Relaxed structures: R-3m As(0001) on Fm-3m Au(111)

7 cells of As(0001) on 12 of Au(111), with [5-4-10] along [1-21]; the film is strained by +1.1% and +1.1% in the plane and −2.2% along its normal. The learned potential PET-MAD placed the film on the substrate, for up to three pairs of terminations. DFT then relaxed up to 6 Å on each side of the interface, with the rest of the substrate held and the rest of the film rigid, and the same atoms of each slab alone.

The interface (As56Au60), relaxed in r2SCAN+rVV10:
116
Lattice="0 10.0714 0 -8.722 -5.0357 0 0 0 38.4" pbc="T T F"
Au -8.721 -3.36 7.348
Au -7.267 -0.842 7.348
Au -4.359 -0.842 7.348
Au -8.721 1.676 7.348
Au -5.813 1.676 7.348
Au -2.906 1.676 7.348
Au -7.267 4.194 7.348
Au -4.359 4.194 7.348
Au -1.452 4.194 7.348
Au -5.813 6.712 7.348
Au -2.906 6.712 7.348
Au -1.452 9.229 7.348
Au -7.268 -2.522 9.775
Au -5.814 -0.004 9.775
Au -2.907 -0.004 9.775
Au -7.268 2.514 9.775
Au -4.361 2.514 9.775
Au -1.453 2.514 9.775
Au -5.814 5.032 9.775
Au -2.907 5.032 9.775
Au 0 5.032 9.775
Au -4.361 7.549 9.775
Au -1.453 7.55 9.775
Au 0 10.067 9.775
Au -7.268 -4.196 12.147
Au -5.815 -1.679 12.147
Au -2.907 -1.679 12.147
Au -7.268 0.839 12.147
Au -4.361 0.839 12.147
Au -1.454 0.839 12.147
Au -5.815 3.357 12.147
Au -2.907 3.357 12.147
Au 0 3.357 12.147
Au -4.361 5.875 12.147
Au -1.454 5.875 12.147
Au 0 8.393 12.147
Au -8.711 -3.369 14.47
Au -7.267 -0.824 14.466
Au -4.313 -0.819 14.495
Au -5.799 1.683 14.472
Au -2.885 1.688 14.477
Au -7.248 4.173 14.499
Au -4.339 4.208 14.473
Au -1.458 4.217 14.509
Au -5.775 6.723 14.462
Au -8.715 1.676 14.554
Au -2.883 6.738 14.551
Au -1.419 9.234 14.55
Au -7.223 -2.53 16.782
Au -5.818 0.001 16.828
Au -4.347 2.528 16.827
Au -5.759 5.067 16.837
Au -4.342 -2.474 16.909
Au -8.696 -0.054 16.913
Au -2.894 0.021 16.909
Au -7.232 2.509 16.916
Au -1.412 2.481 16.85
Au -8.653 5.032 16.905
Au -2.875 5.029 16.914
Au -1.419 7.553 16.959
As -5.153 -1.788 19.363
As -2.698 1.08 19.355
As -6.476 1.867 19.373
As -0.21 4.048 19.375
As -3.909 4.731 19.356
As -7.729 5.411 19.367
As -1.454 7.588 19.504
As -7.265 -2.477 20.616
As -4.753 0.388 20.645
As -1.044 -0.305 20.723
As -8.498 1.126 20.735
As -2.29 3.29 20.656
As -6.03 3.991 20.654
As -3.534 6.853 20.723
As -3.143 -1.028 22.87
As -6.877 -0.323 22.882
As -0.639 1.845 22.881
As -4.384 2.563 22.868
As -8.117 3.281 22.87
As -1.895 5.435 22.87
As -5.634 6.164 22.882
As -5.207 -1.753 24.145
As -2.715 1.125 24.145
As -6.454 1.844 24.145
As -0.223 4.002 24.145
As -3.962 4.721 24.145
As -7.699 5.441 24.145
As -1.469 7.599 24.145
As -7.283 -2.472 26.373
As -1.053 -0.314 26.373
As -4.791 0.406 26.373
As -8.529 1.125 26.373
As -2.299 3.283 26.373
As -6.037 4.003 26.373
As -3.545 6.88 26.373
As -3.13 -1.034 27.634
As -6.868 -0.314 27.634
As -0.638 1.844 27.634
As -4.376 2.563 27.634
As -8.114 3.283 27.634
As -1.884 5.441 27.634
As -5.622 6.16 27.634
As -5.205 -1.749 29.861
As -2.713 1.128 29.861
As -6.451 1.847 29.861
As -0.221 4.005 29.861
As -3.959 4.725 29.861
As -7.697 5.444 29.861
As -1.467 7.602 29.861
As -7.281 -2.469 31.136
As -1.051 -0.311 31.136
As -4.789 0.408 31.136
As -8.527 1.128 31.136
As -2.297 3.286 31.136
As -6.035 4.005 31.136
As -3.543 6.883 31.136

The strained slab of R-3m As(0001) alone (As56), relaxed in r2SCAN+rVV10:
56
Lattice="0 10.0714 0 -8.722 -5.0357 0 0 0 25.6" pbc="T T F"
As -5.2 -1.751 6.919
As -2.708 1.126 6.919
As -6.446 1.846 6.918
As -0.217 4.004 6.919
As -3.956 4.724 6.919
As -7.693 5.443 6.917
As -1.461 7.599 6.918
As -7.277 -2.467 8.196
As -1.046 -0.31 8.195
As -4.785 0.41 8.198
As -8.521 1.13 8.197
As -2.293 3.288 8.195
As -6.032 4.007 8.197
As -3.538 6.885 8.196
As -3.128 -1.041 10.428
As -6.866 -0.321 10.429
As -0.636 1.837 10.428
As -4.375 2.557 10.428
As -8.113 3.276 10.428
As -1.882 5.434 10.428
As -5.619 6.153 10.428
As -5.205 -1.759 11.692
As -2.713 1.119 11.692
As -6.451 1.838 11.692
As -0.221 3.996 11.692
As -3.959 4.716 11.692
As -7.697 5.435 11.692
As -1.467 7.593 11.692
As -7.281 -2.478 13.92
As -1.051 -0.32 13.92
As -4.789 0.4 13.92
As -8.527 1.119 13.92
As -2.297 3.278 13.92
As -6.035 3.997 13.92
As -3.543 6.874 13.92
As -3.127 -1.04 15.181
As -6.866 -0.32 15.181
As -0.635 1.838 15.181
As -4.373 2.557 15.181
As -8.112 3.277 15.181
As -1.881 5.435 15.181
As -5.62 6.154 15.181
As -5.203 -1.755 17.408
As -2.711 1.122 17.408
As -6.449 1.842 17.408
As -0.219 4 17.408
As -3.957 4.719 17.408
As -7.695 5.439 17.408
As -1.465 7.597 17.408
As -7.279 -2.475 18.683
As -1.049 -0.317 18.683
As -4.787 0.402 18.683
As -8.525 1.122 18.683
As -2.295 3.28 18.683
As -6.033 3.999 18.683
As -3.541 6.877 18.683
